Relaxed surfaces of Ca2Ni7P4 (Pmn21)

Miller indices refer to the conventional cell with roughly a = 3.7 Å, b = 9.2 Å, c = 10.4 Å. A slab's termination, or an adsorbate's site, needn't be the most stable one. Unless it was free, the lattice is the bulk crystal's, which may come from another functional.

A (001) slab (8 Ca, 28 Ni and 16 P atoms), relaxed in r2SCAN with the first 22 atoms held:
52
Lattice="3.6672 0 0 0 18.2524 0 0 0 25.3117" pbc="T T F"
P 1.834 4.76 10.741
P 1.834 13.886 10.741
Ni 0 6.245 11.207
Ni 0 15.371 11.207
P 0 1.654 11.442
Ca 1.834 8.572 11.413
P 0 10.78 11.442
Ca 1.834 17.698 11.413
Ni 0 3.791 11.619
Ni 0 12.917 11.619
Ni 1.834 2.305 12.656
Ni 1.834 11.431 12.656
P 0 7.424 13.301
P 0 16.55 13.301
Ni 0 0.55 13.409
Ni 0 9.676 13.409
Ca 1.834 5.13 13.631
Ca 1.834 14.256 13.631
Ni 0 2.776 14.438
Ni 0 11.902 14.438
Ni 1.834 8.264 14.496
Ni 1.834 17.39 14.496
Ni 0 6.857 7.588
P 1.834 1.705 8.212
P 1.834 10.81 8.211
Ca 0 4.016 8.427
Ni 1.834 8.604 8.43
Ca 0 13.166 8.506
Ni 1.834 17.787 8.554
P 0 16.709 9.19
Ni 0 0.971 9.305
Ni 1.834 6.335 9.26
Ni 0 10.045 9.336
P 0 7.702 9.429
Ni 1.834 15.535 9.395
Ni 1.834 2.49 10.279
Ni 1.834 11.605 10.273
P 1.834 1.392 14.595
P 1.834 10.52 14.605
Ni 0 15.797 15.343
Ni 0 6.818 15.577
Ni 1.834 3.089 15.971
P 0 4.324 16.047
Ni 1.834 12.233 15.977
P 0 13.47 16.047
Ni 1.834 5.421 16.514
P 1.834 7.576 16.62
Ni 1.834 14.575 16.574
Ca 0 0.709 16.705
Ca 0 9.754 16.689
P 1.834 16.745 16.75
Ni 0 16.091 17.654

A (130) slab (20 Ca, 70 Ni and 40 P atoms), relaxed in r2SCAN:
130
Lattice="10.2917 0 0 0 14.2942 0 0 0 25.9656" pbc="T T F"
P 0.012 5.375 7.559
P 8.295 0.391 7.78
Ca 0.016 2.461 7.766
Ni 7.995 12.564 7.892
P 1.83 0.234 8.014
Ca 7.521 9.539 8.061
P 4.721 9.878 8.058
Ca 5.039 4.507 8.176
Ni 5.023 7.656 8.171
Ni 7.151 2.292 8.273
Ni 8.303 4.726 8.33
Ni 1.187 7.138 8.329
Ca 2.329 11.667 8.283
Ni 9.083 7.031 8.357
Ni 0.281 9.544 8.385
Ni 5.527 11.94 8.395
Ni 1.916 4.738 8.5
Ni 6.33 14.216 8.505
Ni 2.911 2.053 8.57
Ni 3.914 14.091 8.584
P 6.968 6.633 8.658
P 9.663 11.482 8.744
P 5.089 1.746 8.849
Ni 10.141 13.802 8.761
P 3.18 6.567 8.887
Ni 3.055 8.868 9.053
Ni 8.309 1.012 9.925
P 8.383 3.241 9.911
P 10.248 8.135 9.892
P 1.846 3.16 10.098
P 4.526 12.68 10.195
Ni 4.964 10.303 10.275
Ni 7.077 5.265 10.448
Ca 10.28 5.285 10.486
Ni 6.395 2.776 10.599
Ni 8.154 7.594 10.592
Ni 1.249 9.97 10.642
Ni 9.096 10.02 10.554
Ca 7.388 12.418 10.575
Ni 5.321 0.482 10.657
Ni 3.065 5.083 10.692
Ni 0.235 12.295 10.686
Ni 3.974 2.683 10.761
Ni 2.004 7.44 10.756
Ca 5.127 7.391 10.813
Ca 2.26 0.236 10.883
Ni 10.113 2.385 11.103
P 7.01 9.546 11.132
P 9.698 14.292 11.155
P 5.146 4.565 11.253
P 3.185 9.4 11.283
Ni 3.055 11.673 11.43
Ni 8.202 3.857 12.114
P 8.32 6.11 12.336
P 10.288 10.933 12.308
P 1.89 5.986 12.491
Ni 4.944 13.139 12.507
P 4.492 1.197 12.579
Ni 7.129 8.084 12.839
Ca 10.276 8.11 12.763
Ca 7.368 0.957 12.859
Ni 5.375 3.213 12.917
Ni 8.202 10.422 12.944
Ni 9.122 12.875 12.903
Ni 0.229 0.839 13.049
Ni 6.368 5.565 12.967
Ni 3.056 7.925 13.022
Ni 1.222 12.782 12.999
Ca 2.222 3.095 13.106
Ni 3.976 5.471 13.063
Ni 1.984 10.262 13.127
Ca 5.131 10.236 13.203
P 9.637 2.855 13.387
Ni 10.09 5.207 13.459
P 7.036 12.361 13.475
P 3.175 12.236 13.629
P 5.142 7.414 13.658
Ni 3.056 0.195 13.851
Ni 8.201 6.674 14.536
P 8.331 8.947 14.683
P 0 13.781 14.712
P 4.553 4.054 14.81
P 1.865 8.801 14.833
Ni 4.967 1.667 14.863
Ca 7.405 3.816 15.083
Ni 9.12 1.369 15.205
Ni 7.15 10.906 15.21
Ca 10.272 10.955 15.152
Ni 0.175 3.57 15.308
Ni 5.38 6.052 15.279
Ni 6.394 8.377 15.323
Ni 8.211 13.263 15.274
Ni 1.249 1.277 15.366
Ca 2.242 5.929 15.391
Ni 3.95 8.326 15.412
Ni 3.008 10.752 15.374
Ni 1.931 13.081 15.518
Ca 5.135 13.061 15.48
Ni 10.11 8.044 15.69
P 9.672 5.666 15.771
P 6.992 0.892 15.867
Ni 3.163 3.04 16.04
P 3.237 0.811 16.054
P 5.102 10.211 16.074
Ni 8.201 9.479 16.912
P 10.235 2.306 17.116
P 8.326 11.78 17.079
Ni 4.996 4.544 17.205
P 4.517 6.864 17.222
P 1.822 11.713 17.308
Ni 8.057 1.999 17.396
Ni 9.06 4.255 17.381
Ni 1.184 4.13 17.46
Ni 7.062 13.608 17.466
Ni 0.381 6.406 17.571
Ni 5.426 8.802 17.581
Ni 6.333 11.209 17.637
Ni 3.937 11.315 17.609
Ni 3.157 13.62 17.636
Ni 2.005 1.76 17.693
Ca 7.475 6.679 17.683
Ni 10.169 10.69 17.795
Ca 10.185 13.839 17.789
P 9.866 8.468 17.907
Ca 2.375 8.807 17.905
P 6.976 3.818 17.952
Ni 2.849 5.782 18.074
Ca 5.162 1.591 18.2
P 3.149 3.661 18.186
P 5.158 12.971 18.406

A (010) slab (8 Ca, 28 Ni and 16 P atoms), relaxed in r2SCAN:
52
Lattice="3.6672 0 0 0 10.2917 0 0 0 32.1728" pbc="T T F"
Ca 0 10.271 7.526
Ni 0 3.15 7.74
P 1.834 1.978 8.335
Ni 0 7.386 8.259
P 0 5.195 8.506
P 1.834 8.471 8.696
Ni 1.834 3.946 9.213
Ni 1.834 6.31 9.47
Ni 0 2.08 9.798
Ni 1.834 0.246 9.871
Ni 0 4.955 10.68
Ca 0 8.059 11.031
P 0 0.645 11.362
P 1.834 5.762 11.716
Ca 1.834 2.909 12.068
Ni 1.834 10.069 12.314
Ni 0 5.311 13.175
Ni 1.834 7.216 13.312
Ni 0 1.15 13.614
Ni 0 9.029 13.803
P 0 3.228 14.382
P 1.834 10.247 14.448
P 0 7.067 14.638
Ni 1.834 2.041 15.24
Ca 1.834 5.117 15.52
Ni 1.834 8.274 15.535
Ni 0 3.128 16.638
Ca 0 10.262 16.653
Ni 0 7.186 16.932
P 1.834 1.921 17.535
P 0 5.101 17.725
P 1.834 8.374 17.791
Ni 1.834 3.884 18.37
Ni 1.834 6.296 18.559
Ni 0 2.07 18.861
Ni 1.834 0.165 18.998
Ni 0 4.923 19.859
Ca 0 8.055 20.105
P 0 0.616 20.457
P 1.834 5.791 20.811
Ca 1.834 2.913 21.142
Ni 1.834 10.101 21.493
Ni 0 5.392 22.302
Ni 1.834 7.226 22.375
Ni 0 1.164 22.702
Ni 0 9.091 22.96
P 0 3.325 23.477
P 1.834 0.049 23.666
P 0 7.123 23.838
Ni 1.834 2.24 23.914
Ni 1.834 8.296 24.433
Ca 1.834 5.125 24.647

A (103) slab (20 Ca, 70 Ni and 40 P atoms), relaxed in r2SCAN with the first 46 atoms held:
130
Lattice="9.1262 0 0 0 15.0651 0 0 0 27.3094" pbc="T T F"
P 1.654 0.858 11.543
P 7.472 8.391 11.543
Ni 3.791 0.979 11.672
Ni 5.335 8.512 11.672
Ca 5.13 3.692 11.889
Ni 6.648 6.234 11.922
Ca 3.996 11.225 11.889
Ni 2.478 13.767 11.922
P 4.366 6.572 12.284
P 4.76 14.105 12.284
Ni 8.264 4.283 12.521
Ni 0.863 11.816 12.521
P 1.434 4.358 12.6
P 7.692 11.89 12.6
Ca 0.554 7.032 12.775
Ca 8.572 14.565 12.775
P 7.424 2.128 12.901
P 1.702 9.661 12.901
Ni 0.55 2.202 12.98
Ni 8.576 9.734 12.98
Ni 2.305 0.348 13.682
Ni 2.776 2.905 13.731
Ni 6.821 7.881 13.682
Ni 6.35 10.437 13.731
Ni 2.881 5.552 13.876
Ni 6.245 13.084 13.876
P 7.472 5.713 14.049
P 1.654 13.245 14.049
Ni 5.335 5.833 14.178
Ni 3.791 13.366 14.178
Ca 5.13 1.014 14.394
Ni 6.648 3.556 14.427
Ca 3.996 8.547 14.394
Ni 2.478 11.089 14.427
P 4.366 3.894 14.789
P 4.76 11.427 14.789
Ni 8.264 1.605 15.026
Ni 0.863 9.138 15.026
P 1.434 1.68 15.106
P 7.692 9.212 15.106
Ca 0.554 4.354 15.28
Ca 8.572 11.886 15.28
P 1.702 6.983 15.406
P 7.424 14.515 15.406
Ni 8.576 7.056 15.485
Ni 0.55 14.589 15.485
P 7.619 2.14 7.635
Ca 8.545 4.902 7.619
P 1.507 9.672 7.635
Ca 0.581 12.435 7.619
Ni 0.695 2.108 7.782
Ni 8.431 9.641 7.782
P 1.556 0.062 7.922
P 7.571 7.595 7.922
Ni 8.513 0.109 8.133
Ni 0.614 7.641 8.133
Ni 2.305 5.671 8.689
Ni 6.822 13.203 8.689
Ni 6.348 0.769 8.814
Ni 2.779 8.302 8.814
P 1.698 3.607 8.965
P 7.428 11.139 8.965
Ni 6.315 3.289 9.098
Ni 2.812 10.821 9.098
Ca 5.133 6.335 9.17
Ca 3.993 13.867 9.17
Ni 2.491 1.399 9.401
Ni 3.8 3.655 9.378
Ni 6.636 8.931 9.401
Ni 5.327 11.187 9.378
P 4.734 1.743 9.799
P 4.393 9.276 9.799
Ni 8.257 6.933 10.043
Ni 0.869 14.465 10.043
P 1.472 7 10.074
P 7.654 14.532 10.074
Ca 8.6 2.184 10.304
P 7.413 4.818 10.346
Ca 0.526 9.716 10.304
P 1.713 12.35 10.346
Ni 0.541 4.887 10.5
Ni 8.585 12.419 10.5
Ni 2.243 3.001 11.196
Ni 2.802 5.543 11.227
Ni 6.883 10.533 11.196
Ni 6.324 13.075 11.227
Ni 6.233 0.671 11.429
Ni 2.893 8.204 11.429
Ni 2.766 0.243 16.162
Ni 6.853 5.228 16.159
Ni 6.361 7.776 16.162
Ni 2.273 12.761 16.159
Ni 2.889 2.866 16.39
Ni 6.238 10.398 16.39
P 7.496 3.023 16.579
P 1.63 10.556 16.579
Ni 5.348 3.216 16.701
Ni 3.778 10.748 16.701
Ca 3.954 5.853 16.823
Ca 5.172 13.385 16.823
Ni 6.675 0.876 16.88
Ni 2.451 8.409 16.88
P 4.338 1.283 17.261
P 4.789 8.816 17.261
Ni 0.846 6.458 17.575
Ni 8.281 13.991 17.575
P 7.755 6.454 17.681
P 1.371 13.986 17.681
Ni 8.585 4.376 17.935
Ni 0.541 11.909 17.935
Ca 0.625 1.642 18.009
P 1.709 4.279 17.998
Ca 8.501 9.174 18.009
P 7.417 11.811 17.998
Ni 6.025 7.422 18.517
Ni 3.102 14.954 18.517
Ni 6.913 2.57 18.632
Ni 6.236 4.965 18.569
Ni 2.214 10.103 18.632
Ni 2.891 12.498 18.569
P 7.426 0.435 19.023
P 1.7 7.967 19.023
Ni 5.318 0.536 19.056
Ni 3.808 8.068 19.056
Ni 2.573 5.91 19.253
Ni 6.554 13.442 19.253
Ca 4.057 3.209 19.461
Ca 5.069 10.742 19.461
P 4.712 6.08 19.653
P 4.414 13.612 19.653
